Relaxed structures from a DFT study of HBr adsorbed on bare Co(0001)

They can include metastable forms and reference structures, such as a clean host or a free molecule. Learned potentials proposed many of the starting structures, and made any amorphous part.

A slab (1 Br, 64 Co and 1 H atoms, net moment 115.3 μB), relaxed in r2SCAN+rVV10 with the first 32 atoms held:
66
Lattice="9.8533 0 0 -4.9267 8.5332 0 0 0 23" pbc="T T F"
Co 0 1.422 5
Co 2.463 1.422 5
Co 4.927 1.422 5
Co 7.39 1.422 5
Co -1.232 3.555 5
Co 1.232 3.555 5
Co 3.695 3.555 5
Co 6.158 3.555 5
Co -2.463 5.689 5
Co 0 5.689 5
Co 2.463 5.689 5
Co 4.927 5.689 5
Co -3.695 7.822 5
Co -1.232 7.822 5
Co 1.232 7.822 5
Co 3.695 7.822 5
Co 1.232 0.711 7.001
Co 3.695 0.711 7.001
Co 6.158 0.711 7.001
Co 8.622 0.711 7.001
Co 0 2.844 7.001
Co 2.463 2.844 7.001
Co 4.927 2.844 7.001
Co 7.39 2.844 7.001
Co -1.232 4.978 7.001
Co 1.232 4.978 7.001
Co 3.695 4.978 7.001
Co 6.158 4.978 7.001
Co -2.463 7.111 7.001
Co 0 7.111 7.001
Co 2.463 7.111 7.001
Co 4.927 7.111 7.001
Co 2.425 1.444 9.056
Co 4.886 1.447 9.063
Co 7.346 1.444 9.056
Co -0.041 1.46 9.083
Co -1.261 3.573 9.08
Co 1.178 3.574 9.08
Co 3.655 3.582 9.055
Co 6.117 3.582 9.056
Co -2.504 5.712 9.057
Co -0.041 5.717 9.056
Co 2.424 5.713 9.055
Co 4.887 5.713 9.066
Co -3.737 7.847 9.057
Co -1.272 7.847 9.062
Co 1.19 7.847 9.062
Co 3.656 7.846 9.056
Co 1.205 0.722 10.978
Co 3.663 0.732 10.989
Co 6.123 0.731 10.991
Co 8.579 0.721 10.977
Co 2.446 2.866 10.969
Co 4.893 2.865 10.989
Co 7.341 2.864 10.974
Co -1.272 5.009 10.978
Co 1.207 5.012 10.974
Co 3.661 4.999 10.992
Co 6.123 4.998 10.99
Co -2.497 7.132 10.987
Co -0.033 7.134 10.988
Co 2.429 7.132 10.988
Co 4.891 7.131 10.99
Co -0.032 2.866 11.091
Br -0.019 2.884 13.758
H 1.332 3.29 14.004

A slab (1 Br, 64 Co and 1 H atoms, net moment 115.3 μB), relaxed in r2SCAN+rVV10 with the first 32 atoms held:
66
Lattice="9.8533 0 0 -4.9267 8.5332 0 0 0 23" pbc="T T F"
Co 0 1.422 5
Co 2.463 1.422 5
Co 4.927 1.422 5
Co 7.39 1.422 5
Co -1.232 3.555 5
Co 1.232 3.555 5
Co 3.695 3.555 5
Co 6.158 3.555 5
Co -2.463 5.689 5
Co 0 5.689 5
Co 2.463 5.689 5
Co 4.927 5.689 5
Co -3.695 7.822 5
Co -1.232 7.822 5
Co 1.232 7.822 5
Co 3.695 7.822 5
Co 1.232 0.711 7.001
Co 3.695 0.711 7.001
Co 6.158 0.711 7.001
Co 8.622 0.711 7.001
Co 0 2.844 7.001
Co 2.463 2.844 7.001
Co 4.927 2.844 7.001
Co 7.39 2.844 7.001
Co -1.232 4.978 7.001
Co 1.232 4.978 7.001
Co 3.695 4.978 7.001
Co 6.158 4.978 7.001
Co -2.463 7.111 7.001
Co 0 7.111 7.001
Co 2.463 7.111 7.001
Co 4.927 7.111 7.001
Co 2.425 1.444 9.058
Co 4.885 1.445 9.063
Co 7.346 1.443 9.053
Co -0.04 1.459 9.082
Co -1.259 3.573 9.08
Co 1.18 3.573 9.08
Co 3.654 3.58 9.056
Co 6.117 3.58 9.056
Co -2.505 5.711 9.057
Co -0.041 5.716 9.057
Co 2.424 5.711 9.056
Co 4.886 5.711 9.066
Co -3.738 7.846 9.057
Co -1.272 7.846 9.062
Co 1.19 7.846 9.062
Co 3.655 7.844 9.056
Co 1.203 0.719 10.979
Co 3.663 0.73 10.989
Co 6.123 0.73 10.991
Co 8.577 0.716 10.972
Co 2.442 2.865 10.976
Co 4.892 2.863 10.989
Co 7.339 2.862 10.97
Co -1.272 5.008 10.978
Co 1.205 5.009 10.977
Co 3.659 4.997 10.992
Co 6.122 4.997 10.99
Co -2.497 7.13 10.986
Co -0.033 7.132 10.989
Co 2.427 7.13 10.989
Co 4.891 7.129 10.99
Co -0.039 2.861 11.089
Br -0.077 2.818 13.752
H 8.534 2.136 13.959

A slab (1 Br, 64 Co and 1 H atoms, net moment 115.5 μB), relaxed in r2SCAN+rVV10 with the first 32 atoms held:
66
Lattice="9.8533 0 0 -4.9267 8.5332 0 0 0 23" pbc="T T F"
Co 0 1.422 5
Co 2.463 1.422 5
Co 4.927 1.422 5
Co 7.39 1.422 5
Co -1.232 3.555 5
Co 1.232 3.555 5
Co 3.695 3.555 5
Co 6.158 3.555 5
Co -2.463 5.689 5
Co 0 5.689 5
Co 2.463 5.689 5
Co 4.927 5.689 5
Co -3.695 7.822 5
Co -1.232 7.822 5
Co 1.232 7.822 5
Co 3.695 7.822 5
Co 1.232 0.711 7.001
Co 3.695 0.711 7.001
Co 6.158 0.711 7.001
Co 8.622 0.711 7.001
Co 0 2.844 7.001
Co 2.463 2.844 7.001
Co 4.927 2.844 7.001
Co 7.39 2.844 7.001
Co -1.232 4.978 7.001
Co 1.232 4.978 7.001
Co 3.695 4.978 7.001
Co 6.158 4.978 7.001
Co -2.463 7.111 7.001
Co 0 7.111 7.001
Co 2.463 7.111 7.001
Co 4.927 7.111 7.001
Co 7.344 1.448 9.048
Co -0.039 1.448 9.059
Co 2.421 1.449 9.05
Co 4.884 1.448 9.055
Co -1.279 3.585 9.05
Co 1.185 3.584 9.058
Co 3.65 3.584 9.051
Co 6.115 3.593 9.055
Co -2.508 5.731 9.108
Co -0.048 5.72 9.05
Co 2.419 5.718 9.055
Co 4.887 5.721 9.087
Co -3.735 7.846 9.11
Co -1.286 7.845 9.073
Co 3.662 7.843 9.06
Co 1.184 7.851 9.05
Co 3.674 0.745 11
Co 6.119 0.737 10.976
Co 8.586 0.735 10.969
Co 1.185 0.79 11.005
Co -0.044 2.875 10.975
Co 2.427 2.884 10.977
Co 4.892 2.861 10.965
Co 7.35 2.865 10.968
Co -1.242 4.993 10.977
Co 1.188 5.008 10.977
Co 3.628 4.986 10.98
Co 6.128 4.978 11.032
Co -0.04 7.136 10.978
Co 2.414 7.145 10.971
Co -2.504 7.141 11.143
Co 4.855 7.147 11.054
H 2.465 0.137 11.99
Br 5.937 6.248 13.08

A slab (1 Br, 64 Co and 1 H atoms, net moment 103.7 μB), relaxed in rev-vdW-DF2 with the first 32 atoms held:
66
Lattice="9.8918 0 0 -4.9459 8.5665 0 0 0 23.0897" pbc="T T F"
Co 0 1.428 5.019
Co 2.473 1.428 5.019
Co 4.946 1.428 5.019
Co 7.419 1.428 5.019
Co -1.237 3.569 5.019
Co 1.237 3.569 5.019
Co 3.709 3.569 5.019
Co 6.182 3.569 5.019
Co -2.473 5.711 5.019
Co 0 5.711 5.019
Co 2.473 5.711 5.019
Co 4.946 5.711 5.019
Co -3.709 7.853 5.019
Co -1.237 7.853 5.019
Co 1.237 7.853 5.019
Co 3.709 7.853 5.019
Co 1.237 0.714 7.028
Co 3.709 0.714 7.028
Co 6.182 0.714 7.028
Co 8.656 0.714 7.028
Co 0 2.855 7.028
Co 2.473 2.855 7.028
Co 4.946 2.855 7.028
Co 7.419 2.855 7.028
Co -1.237 4.997 7.028
Co 1.237 4.997 7.028
Co 3.709 4.997 7.028
Co 6.182 4.997 7.028
Co -2.473 7.139 7.028
Co 0 7.139 7.028
Co 2.473 7.139 7.028
Co 4.946 7.139 7.028
Co 0.011 1.421 9.071
Co 2.482 1.42 9.067
Co 4.956 1.423 9.063
Co 7.431 1.421 9.066
Co -1.225 3.562 9.066
Co 1.246 3.562 9.067
Co 3.72 3.563 9.068
Co 6.193 3.563 9.068
Co -2.464 5.704 9.065
Co 0.011 5.716 9.081
Co 2.486 5.704 9.064
Co 4.956 5.705 9.068
Co -3.697 7.848 9.069
Co -1.216 7.84 9.082
Co 1.237 7.839 9.079
Co 3.72 7.848 9.067
Co 1.243 0.711 11.016
Co 3.71 0.725 11
Co 6.197 0.725 10.996
Co 8.663 0.711 11.014
Co 0.007 2.85 11.016
Co 2.48 2.852 11.015
Co 4.954 2.853 11.016
Co 7.426 2.851 11.015
Co -1.237 4.978 11
Co 1.252 4.978 11.001
Co 3.719 4.991 11.014
Co 6.188 4.991 11.014
Co -2.48 7.134 11.004
Co 2.496 7.134 11.003
Co 4.953 7.134 11.014
Co 0.007 7.139 11.091
Br 0.002 7.062 13.706
H 0.229 8.453 14.051

A slab (1 Br, 64 Co and 1 H atoms, net moment 105.9 μB), relaxed in vdW-DF2 with the first 32 atoms held:
66
Lattice="10.2031 0 0 -5.1016 8.8362 0 0 0 23.8165" pbc="T T F"
Co 0 1.472 5.178
Co 2.55 1.472 5.178
Co 5.102 1.472 5.178
Co 7.652 1.472 5.178
Co -1.276 3.681 5.178
Co 1.276 3.681 5.178
Co 3.826 3.681 5.178
Co 6.377 3.681 5.178
Co -2.55 5.891 5.178
Co 0 5.891 5.178
Co 2.55 5.891 5.178
Co 5.102 5.891 5.178
Co -3.826 8.1 5.178
Co -1.276 8.1 5.178
Co 1.276 8.1 5.178
Co 3.826 8.1 5.178
Co 1.276 0.736 7.25
Co 3.826 0.736 7.25
Co 6.377 0.736 7.25
Co 8.928 0.736 7.25
Co 0 2.945 7.25
Co 2.55 2.945 7.25
Co 5.102 2.945 7.25
Co 7.652 2.945 7.25
Co -1.276 5.155 7.25
Co 1.276 5.155 7.25
Co 3.826 5.155 7.25
Co 6.377 5.155 7.25
Co -2.55 7.363 7.25
Co 0 7.363 7.25
Co 2.55 7.363 7.25
Co 5.102 7.363 7.25
Co 0.014 1.465 9.36
Co 2.564 1.466 9.359
Co 5.115 1.465 9.359
Co 7.666 1.466 9.358
Co -1.262 3.674 9.36
Co 1.289 3.674 9.36
Co 3.84 3.674 9.359
Co 6.391 3.675 9.359
Co -2.537 5.883 9.359
Co 0.014 5.883 9.359
Co 2.564 5.883 9.359
Co 5.115 5.883 9.36
Co -3.813 8.092 9.359
Co -1.262 8.092 9.36
Co 1.289 8.092 9.36
Co 3.84 8.092 9.359
Co 1.286 0.731 11.36
Co 3.836 0.731 11.359
Co 6.388 0.731 11.36
Co 8.938 0.731 11.36
Co 0.011 2.94 11.361
Co 2.562 2.939 11.36
Co 5.112 2.941 11.359
Co 7.663 2.939 11.36
Co -1.264 5.149 11.36
Co 1.286 5.149 11.36
Co 3.837 5.149 11.36
Co 6.388 5.149 11.36
Co -2.541 7.357 11.359
Co 0.01 7.358 11.36
Co 2.563 7.357 11.359
Co 5.112 7.358 11.36
H 0.054 8.809 13.594
Br 0.065 8.811 15.063

A slab (1 Br, 64 Co and 1 H atoms, net moment 108.5 μB), relaxed in RPBE with the first 32 atoms held:
66
Lattice="10.0524 0 0 -5.0262 8.7056 0 0 0 23.4646" pbc="T T F"
Co 0 1.451 5.101
Co 2.513 1.451 5.101
Co 5.027 1.451 5.101
Co 7.539 1.451 5.101
Co -1.257 3.627 5.101
Co 1.257 3.627 5.101
Co 3.77 3.627 5.101
Co 6.282 3.627 5.101
Co -2.513 5.804 5.101
Co 0 5.804 5.101
Co 2.513 5.804 5.101
Co 5.026 5.804 5.101
Co -3.77 7.98 5.101
Co -1.257 7.98 5.101
Co 1.257 7.98 5.101
Co 3.77 7.98 5.101
Co 1.257 0.725 7.142
Co 3.77 0.725 7.142
Co 6.282 0.725 7.142
Co 8.796 0.725 7.142
Co 0 2.901 7.142
Co 2.513 2.901 7.142
Co 5.027 2.901 7.142
Co 7.539 2.901 7.142
Co -1.257 5.079 7.142
Co 1.257 5.079 7.142
Co 3.77 5.079 7.142
Co 6.282 5.079 7.142
Co -2.513 7.255 7.142
Co 0 7.255 7.142
Co 2.513 7.255 7.142
Co 5.027 7.255 7.142
Co 0.001 1.45 9.225
Co 2.514 1.45 9.225
Co 5.027 1.45 9.226
Co 7.541 1.45 9.225
Co -1.256 3.627 9.225
Co 1.258 3.627 9.225
Co 3.771 3.626 9.225
Co 6.284 3.627 9.226
Co -2.512 5.803 9.226
Co 0.001 5.803 9.225
Co 2.514 5.803 9.226
Co 5.027 5.803 9.225
Co -3.768 7.979 9.226
Co -1.255 7.979 9.226
Co 1.258 7.979 9.226
Co 3.771 7.979 9.226
Co 1.258 0.725 11.194
Co 3.772 0.724 11.195
Co 6.282 0.724 11.195
Co 8.796 0.725 11.194
Co 0.001 2.901 11.194
Co 2.514 2.901 11.194
Co 5.027 2.9 11.195
Co 7.54 2.9 11.194
Co -1.255 5.078 11.194
Co 1.257 5.078 11.194
Co 3.77 5.078 11.194
Co 6.284 5.078 11.194
Co -2.511 7.255 11.195
Co 0.001 7.255 11.195
Co 2.513 7.255 11.195
Co 5.027 7.254 11.194
H 0.004 8.703 13.958
Br 0.004 8.701 15.403

The free adsorbate (1 Br and 1 H atoms), relaxed in RPBE:
2
pbc="F F F"
Br 0.706 0.115 -0.028
H -0.706 -0.115 0.028

A slab (1 Br, 64 Co and 1 H atoms, net moment 104 μB), relaxed in rev-vdW-DF2 with the first 32 atoms held:
66
Lattice="9.8918 0 0 -4.9459 8.5665 0 0 0 23.0897" pbc="T T F"
Co 0 1.428 5.019
Co 2.473 1.428 5.019
Co 4.946 1.428 5.019
Co 7.419 1.428 5.019
Co -1.237 3.569 5.019
Co 1.237 3.569 5.019
Co 3.709 3.569 5.019
Co 6.182 3.569 5.019
Co -2.473 5.711 5.019
Co 0 5.711 5.019
Co 2.473 5.711 5.019
Co 4.946 5.711 5.019
Co -3.709 7.853 5.019
Co -1.237 7.853 5.019
Co 1.237 7.853 5.019
Co 3.709 7.853 5.019
Co 1.237 0.714 7.028
Co 3.709 0.714 7.028
Co 6.182 0.714 7.028
Co 8.656 0.714 7.028
Co 0 2.855 7.028
Co 2.473 2.855 7.028
Co 4.946 2.855 7.028
Co 7.419 2.855 7.028
Co -1.237 4.997 7.028
Co 1.237 4.997 7.028
Co 3.709 4.997 7.028
Co 6.182 4.997 7.028
Co -2.473 7.139 7.028
Co 0 7.139 7.028
Co 2.473 7.139 7.028
Co 4.946 7.139 7.028
Co 0.005 1.435 9.075
Co 2.478 1.433 9.079
Co 4.947 1.425 9.067
Co 7.421 1.427 9.063
Co -1.228 3.565 9.071
Co 1.239 3.568 9.092
Co 3.707 3.564 9.068
Co 6.185 3.571 9.061
Co -2.469 5.712 9.069
Co 0.009 5.706 9.069
Co 2.469 5.706 9.072
Co 4.949 5.711 9.062
Co -1.237 7.85 9.069
Co -3.706 7.854 9.071
Co 1.24 7.852 9.061
Co 3.714 7.851 9.057
Co 1.231 0.691 11.025
Co 3.727 0.711 11.03
Co 6.184 0.713 11.007
Co 8.652 0.708 10.999
Co 4.952 2.851 11.001
Co 7.409 2.852 11.003
Co -1.259 5.011 10.996
Co 3.734 5.008 10.995
Co 6.181 4.996 11.007
Co -2.472 7.129 11.038
Co 0.008 7.143 10.998
Co 2.476 7.147 11
Co 4.936 7.136 11.006
Co -0.034 2.837 11.054
Co 2.508 2.852 11.052
Co 1.235 5.037 11.054
H -2.46 8.551 12.016
Br 1.215 3.576 13.041

A slab (1 Br, 64 Co and 1 H atoms, net moment 106 μB), relaxed in vdW-DF2 with the first 32 atoms held:
66
Lattice="10.2031 0 0 -5.1016 8.8362 0 0 0 23.8165" pbc="T T F"
Co 0 1.472 5.178
Co 2.55 1.472 5.178
Co 5.102 1.472 5.178
Co 7.652 1.472 5.178
Co -1.276 3.681 5.178
Co 1.276 3.681 5.178
Co 3.826 3.681 5.178
Co 6.377 3.681 5.178
Co -2.55 5.891 5.178
Co 0 5.891 5.178
Co 2.55 5.891 5.178
Co 5.102 5.891 5.178
Co -3.826 8.1 5.178
Co -1.276 8.1 5.178
Co 1.276 8.1 5.178
Co 3.826 8.1 5.178
Co 1.276 0.736 7.25
Co 3.826 0.736 7.25
Co 6.377 0.736 7.25
Co 8.928 0.736 7.25
Co 0 2.945 7.25
Co 2.55 2.945 7.25
Co 5.102 2.945 7.25
Co 7.652 2.945 7.25
Co -1.276 5.155 7.25
Co 1.276 5.155 7.25
Co 3.826 5.155 7.25
Co 6.377 5.155 7.25
Co -2.55 7.363 7.25
Co 0 7.363 7.25
Co 2.55 7.363 7.25
Co 5.102 7.363 7.25
Co 6.383 3.683 9.347
Co 5.109 5.89 9.347
Co 1.282 8.098 9.348
Co 3.836 8.097 9.342
Co 0.009 1.48 9.37
Co 2.559 1.479 9.374
Co 5.106 1.466 9.358
Co 7.658 1.471 9.352
Co -1.261 3.674 9.364
Co 1.282 3.679 9.393
Co 3.826 3.673 9.359
Co -2.543 5.892 9.357
Co 0.014 5.883 9.36
Co 2.548 5.883 9.364
Co -3.818 8.099 9.36
Co -1.273 8.095 9.356
Co 8.927 0.728 11.343
Co 5.114 2.938 11.344
Co 7.643 2.941 11.349
Co -1.303 5.172 11.337
Co 3.863 5.168 11.336
Co 0.015 7.366 11.34
Co 2.558 7.373 11.344
Co 5.088 7.358 11.348
Co 1.27 0.704 11.373
Co 3.852 0.732 11.382
Co 6.381 0.733 11.352
Co -0.04 2.919 11.411
Co 2.6 2.942 11.405
Co 1.276 5.205 11.409
Co 6.38 5.151 11.352
Co -2.545 7.348 11.389
H -2.536 8.819 12.342
Br 1.26 3.688 13.517

A slab (1 Br, 64 Co and 1 H atoms, net moment 108.5 μB), relaxed in RPBE with the first 32 atoms held:
66
Lattice="10.0524 0 0 -5.0262 8.7056 0 0 0 23.4646" pbc="T T F"
Co 0 1.451 5.101
Co 2.513 1.451 5.101
Co 5.027 1.451 5.101
Co 7.539 1.451 5.101
Co -1.257 3.627 5.101
Co 1.257 3.627 5.101
Co 3.77 3.627 5.101
Co 6.282 3.627 5.101
Co -2.513 5.804 5.101
Co 0 5.804 5.101
Co 2.513 5.804 5.101
Co 5.026 5.804 5.101
Co -3.77 7.98 5.101
Co -1.257 7.98 5.101
Co 1.257 7.98 5.101
Co 3.77 7.98 5.101
Co 1.257 0.725 7.142
Co 3.77 0.725 7.142
Co 6.282 0.725 7.142
Co 8.796 0.725 7.142
Co 0 2.901 7.142
Co 2.513 2.901 7.142
Co 5.027 2.901 7.142
Co 7.539 2.901 7.142
Co -1.257 5.079 7.142
Co 1.257 5.079 7.142
Co 3.77 5.079 7.142
Co 6.282 5.079 7.142
Co -2.513 7.255 7.142
Co 0 7.255 7.142
Co 2.513 7.255 7.142
Co 5.027 7.255 7.142
Co 5.025 1.448 9.224
Co 0.004 1.46 9.235
Co 2.515 1.46 9.236
Co 7.54 1.453 9.218
Co -1.249 3.623 9.228
Co 3.764 3.623 9.226
Co 6.283 3.632 9.213
Co -2.51 5.807 9.223
Co 0.008 5.8 9.226
Co 2.507 5.8 9.228
Co 5.027 5.805 9.216
Co -3.768 7.983 9.224
Co -1.258 7.978 9.22
Co 1.258 7.982 9.216
Co 3.774 7.98 9.21
Co 1.258 3.627 9.253
Co 1.254 0.701 11.208
Co 3.784 0.72 11.211
Co 6.283 0.725 11.184
Co 8.793 0.722 11.177
Co -0.035 2.884 11.242
Co 2.549 2.899 11.243
Co 5.032 2.897 11.178
Co 7.529 2.899 11.181
Co -1.282 5.095 11.174
Co 1.254 5.121 11.239
Co 3.796 5.091 11.174
Co 6.283 5.078 11.185
Co -2.511 7.248 11.217
Co 0.01 7.26 11.176
Co 2.516 7.265 11.177
Co 5.015 7.253 11.183
H -2.505 8.693 12.188
Br 1.237 3.642 13.27
